Relaxed surfaces of GeAl2Fe3 (P-3m1)

Miller indices refer to the conventional cell with roughly a = 4.1 Å, c = 5.0 Å. A slab's termination, or an adsorbate's site, needn't be the most stable one. Unless it was free, the lattice is the bulk crystal's, which may come from another functional.

A (10-12) slab (12 Al, 18 Fe and 6 Ge atoms), relaxed in r2SCAN:
36
Lattice="4.0782 0 0 0 8.6512 0 0 0 24.682" pbc="T T F"
Al 0 0.011 6.745
Ge 0 2.852 6.94
Al 0 5.832 7.128
Fe 2.039 1.419 7.213
Fe 2.039 4.199 7.165
Fe 2.039 7.405 7.226
Fe 4.077 1.327 9.117
Al 2.039 5.749 9.108
Fe 0 4.318 9.18
Fe 4.078 7.359 9.192
Al 2.038 2.914 9.331
Ge 2.038 0.022 9.382
Al 4.078 2.862 11.217
Ge 4.078 5.773 11.242
Fe 2.039 1.483 11.325
Fe 2.038 4.383 11.319
Fe 2.039 7.126 11.257
Al 4.078 0.038 11.381
Fe 0 4.267 13.322
Fe 0 7.168 13.317
Al 2.039 8.613 13.261
Fe 0 1.524 13.385
Ge 2.039 2.877 13.401
Al 2.039 5.788 13.425
Al 0 5.736 15.31
Ge 0 8.628 15.26
Fe 2.039 1.291 15.45
Al 0 2.901 15.533
Fe 2.039 4.332 15.462
Fe 2.039 7.323 15.525
Fe 4.078 1.245 17.416
Fe 4.077 7.23 17.428
Al 2.038 2.818 17.513
Fe 4.077 4.451 17.476
Ge 2.038 5.797 17.701
Al 2.038 8.639 17.896

A (11-20) slab (12 Al, 18 Fe and 6 Ge atoms), relaxed in r2SCAN:
36
Lattice="5.054 0 0 0.1163 7.1037 0 0 0 24.3356" pbc="T T F"
Ge 0.058 3.552 6.727
Al 1.794 1.159 6.905
Al 3.376 5.945 6.905
Fe 2.585 3.552 7.016
Fe 4.318 1.146 7.119
Fe 0.852 5.957 7.119
Fe 0.738 2.513 9.026
Fe 4.433 4.591 9.026
Fe 2.527 0 9.063
Al 3.265 2.337 9.129
Al 1.905 4.767 9.129
Ge 0 0 9.205
Al 1.756 1.193 11.138
Fe 4.263 1.203 11.134
Fe 0.907 5.9 11.134
Al 3.414 5.911 11.138
Ge 0.058 3.552 11.224
Fe 2.585 3.552 11.154
Ge 0 0 13.11
Fe 2.527 0 13.18
Fe 0.849 2.349 13.201
Al 3.356 2.359 13.197
Al 1.815 4.744 13.197
Fe 4.321 4.754 13.201
Ge 0.058 3.552 15.132
Al 1.847 1.215 15.205
Al 3.323 5.889 15.205
Fe 4.375 1.039 15.309
Fe 2.585 3.552 15.272
Fe 0.796 6.065 15.309
Fe 0.796 2.402 17.216
Fe 4.374 4.702 17.216
Fe 2.527 0 17.318
Al 3.32 2.394 17.429
Al 1.85 4.71 17.429
Ge 0 0 17.609

A (0001) slab (12 Al, 18 Fe and 6 Ge atoms), relaxed in r2SCAN with the first 16 atoms held:
36
Lattice="4.0782 0 0 0 7.1047 0 0 0 29.2999" pbc="T T F"
Fe 0 2.27 12.123
Fe 2.039 5.823 12.123
Ge 2.039 3.387 12.896
Ge 0 6.939 12.896
Fe 2.039 0.951 13.668
Fe 0 4.504 13.668
Al 0 2.147 14.663
Al 2.039 5.699 14.663
Fe 2.039 3.346 15.422
Fe 0 6.898 15.422
Al 2.039 0.992 16.182
Al 0 4.544 16.182
Fe 0 2.188 17.177
Fe 2.039 5.74 17.177
Ge 2.039 3.304 17.949
Ge 0 6.857 17.949
Fe 2.039 5.809 7.282
Ge 2.039 3.38 7.827
Ge 0 6.994 7.814
Fe 2.039 1 8.547
Fe 0 4.597 8.586
Al 0 2.25 9.526
Al 2.039 5.773 9.691
Fe 2.039 3.401 10.353
Fe 0 6.99 10.378
Al 2.039 1.076 11.102
Al 0 4.624 11.154
Fe 2.039 0.808 18.777
Fe 0 4.518 18.846
Al 0 2.025 19.57
Al 2.039 5.482 19.94
Fe 0 6.773 20.46
Fe 2.039 3.045 20.581
Al 2.039 0.607 21.442
Al 0 4.419 21.405
Fe 0 1.934 21.977

A (10-10) slab (16 Al, 24 Fe and 8 Ge atoms, net moment 0.9 μB), relaxed in r2SCAN:
48
Lattice="5.054 0 0 0 8.1565 0 0 0 28.3474" pbc="T T F"
Ge 0.476 6.117 6.939
Fe 3.028 6.117 6.999
Al 2.012 0.06 8.051
Al 2.012 4.018 8.051
Fe 4.548 4.18 8.209
Fe 4.548 8.055 8.209
Al 3.5 2.039 9.225
Fe 0.948 2.039 9.329
Fe 0.963 6.117 9.42
Al 3.437 6.117 9.504
Fe 2.669 0.034 10.536
Fe 2.669 4.044 10.536
Ge 0.156 4.096 10.688
Ge 0.156 8.139 10.688
Fe 4.432 2.039 11.741
Al 1.921 2.039 11.825
Al 1.889 6.117 11.827
Fe 4.403 6.117 11.817
Al 3.428 4.088 12.946
Al 3.428 8.146 12.946
Fe 0.935 0.005 13.055
Fe 0.935 4.073 13.055
Ge 0.226 2.039 14.196
Fe 2.76 2.039 14.158
Ge 0.123 6.117 14.152
Fe 2.643 6.117 14.189
Fe 4.468 4.083 15.293
Fe 4.468 8.151 15.293
Al 1.975 0.01 15.402
Al 1.975 4.068 15.402
Fe 1 2.039 16.531
Al 3.514 2.039 16.521
Al 3.482 6.117 16.523
Fe 0.97 6.117 16.606
Ge 0.193 0.018 17.66
Ge 0.193 4.061 17.66
Fe 2.734 4.112 17.811
Fe 2.734 8.123 17.811
Al 1.966 2.039 18.843
Fe 4.44 2.039 18.928
Fe 4.454 6.117 19.018
Al 1.903 6.117 19.122
Fe 0.854 0.102 20.138
Fe 0.854 3.976 20.138
Al 3.391 4.139 20.296
Al 3.391 8.096 20.296
Fe 2.375 2.039 21.348
Ge 4.926 2.039 21.408
